Relaxed surfaces of ZnBe2S3 (Cmc21)

Miller indices refer to the conventional cell with roughly a = 10.7 Å, b = 6.2 Å, c = 5.8 Å. A slab's termination, or an adsorbate's site, needn't be the most stable one. Unless it was free, the lattice is the bulk crystal's, which may come from another functional.

A (110) slab (8 Be, 12 S and 4 Zn atoms), relaxed in r2SCAN+rVV10:
24
Lattice="5.8258 0 0 0 6.14 0 0 0 22.8139" pbc="T T F"
S 3.752 5.834 6.9
S 0.574 3.585 6.971
Zn 2.747 3.894 7.381
Be 5.646 5.402 7.392
Be 2.982 0.518 8.648
S 0.835 0.581 8.594
Be 0.043 2.553 8.705
S 3.741 2.474 8.883
S 3.557 5.55 10.383
S 0.833 3.422 10.497
Be 2.961 3.528 10.546
Zn 0.05 5.611 10.502
Zn 2.962 0.529 12.312
Be 0.048 2.612 12.268
S 3.746 2.718 12.317
S 0.644 0.59 12.43
S 0.829 3.666 13.931
Be 2.956 3.587 14.109
Be 0.069 5.622 14.165
S 3.748 5.559 14.22
Be 2.733 0.738 15.422
Zn 5.66 2.246 15.433
S 3.487 2.555 15.842
S 0.839 0.306 15.913

A (100) slab (8 Be, 12 S and 4 Zn atoms), relaxed in r2SCAN+rVV10:
24
Lattice="5.8258 0 0 0 6.1423 0 0 0 23.0711" pbc="T T F"
S 3.749 2.094 6.895
S 0.837 4.048 6.895
Be 5.654 2.405 7.446
Be 2.741 3.737 7.446
Zn 2.961 1.079 8.801
Zn 0.048 5.063 8.801
S 0.635 1.173 8.877
S 3.548 4.97 8.877
Be 0.038 2.071 10.708
Be 2.951 4.071 10.708
S 3.737 2.112 10.766
S 0.824 4.03 10.766
S 0.824 0.959 12.305
S 3.737 5.183 12.305
Be 2.951 1 12.363
Be 0.038 5.142 12.363
S 3.548 1.898 14.194
S 0.635 4.244 14.194
Zn 0.048 1.992 14.27
Zn 2.961 4.15 14.27
Be 2.741 0.666 15.625
Be 5.654 5.477 15.625
S 0.837 0.977 16.176
S 3.749 5.166 16.176

A (010) slab (16 Be, 24 S and 8 Zn atoms), relaxed in r2SCAN+rVV10:
48
Lattice="5.8258 0 0 0 10.6334 0 0 0 24.3223" pbc="T T F"
S 0.798 1.919 6.884
S 0.798 8.714 6.884
S 0.528 5.317 7.047
Be 2.661 1.783 7.484
Zn 2.673 5.317 7.514
Be 2.661 8.851 7.484
Zn 0.096 0 7.914
S 3.561 0 7.903
Be 0.092 3.522 8.006
Be 0.092 7.112 8.006
S 3.74 3.4 8.126
S 3.74 7.233 8.126
S 0.829 3.415 10.03
S 0.829 7.218 10.03
Be 2.946 3.505 10.118
Be 2.946 7.128 10.118
S 0.635 0 10.236
Zn 2.945 0 10.2
S 3.555 5.317 10.988
Be 0.057 1.804 11.141
Zn 0.047 5.317 11.081
Be 0.057 8.829 11.141
S 3.755 1.908 11.219
S 3.755 8.725 11.219
S 0.842 1.908 13.103
S 0.842 8.725 13.103
Be 2.97 1.804 13.182
Zn 2.96 5.317 13.241
Be 2.97 8.829 13.182
S 0.642 5.317 13.334
Zn 0.032 0 14.122
S 3.548 0 14.086
Be 0.033 3.505 14.204
Be 0.033 7.128 14.204
S 3.742 3.415 14.292
S 3.742 7.218 14.292
S 0.827 3.4 16.196
S 0.827 7.233 16.196
Be 3.005 3.522 16.316
Be 3.005 7.112 16.316
S 0.648 0 16.419
Zn 3.009 0 16.409
Be 5.574 1.783 16.838
Zn 5.586 5.317 16.809
Be 5.574 8.851 16.838
S 3.441 5.317 17.275
S 3.71 1.919 17.438
S 3.71 8.714 17.438

A (310) slab (16 Be, 24 S and 8 Zn atoms), relaxed in r2SCAN+rVV10:
48
Lattice="5.8258 0 0 0 10.6374 0 0 0 24.3345" pbc="T T F"
S 3.434 4.285 6.822
S 3.711 8.111 6.889
S 3.714 0.882 7.125
Zn 5.533 4.383 7.454
Be 5.576 8.064 7.495
Be 5.632 0.847 7.565
S 0.829 9.752 7.903
Be 3.003 2.627 8.006
Zn 2.997 6.226 7.978
Be 3.019 9.748 7.961
S 0.828 2.521 8.142
S 0.648 6.344 8.141
S 3.742 2.795 10.027
S 3.548 9.619 10.038
Be 0.032 2.698 10.13
Zn 0.029 9.715 10.146
Be 0.034 6.208 10.189
S 3.74 6.2 10.244
S 0.836 4.437 10.994
Zn 2.964 0.924 11.148
Be 2.966 4.435 11.08
Be 2.967 7.937 11.144
S 0.647 1.022 11.23
S 0.84 7.846 11.232
S 3.56 4.298 13.105
S 3.752 8.111 13.103
Zn 0.051 4.396 13.186
Be 0.054 8.021 13.191
Be 0.053 0.885 13.255
S 3.749 0.883 13.34
Be 2.946 9.749 14.145
S 0.827 9.758 14.091
Be 2.945 2.622 14.205
Zn 2.942 6.243 14.189
S 0.829 2.525 14.307
S 0.635 6.338 14.297
S 3.74 2.799 16.193
S 3.56 9.614 16.194
Be 0.09 2.693 16.328
Be 0.106 6.209 16.373
S 3.742 6.206 16.431
Zn 0.085 9.732 16.357
Be 2.719 4.473 16.77
Be 2.663 7.894 16.839
Zn 2.62 0.938 16.881
S 0.802 4.438 17.209
S 0.798 7.847 17.445
S 0.521 1.035 17.513
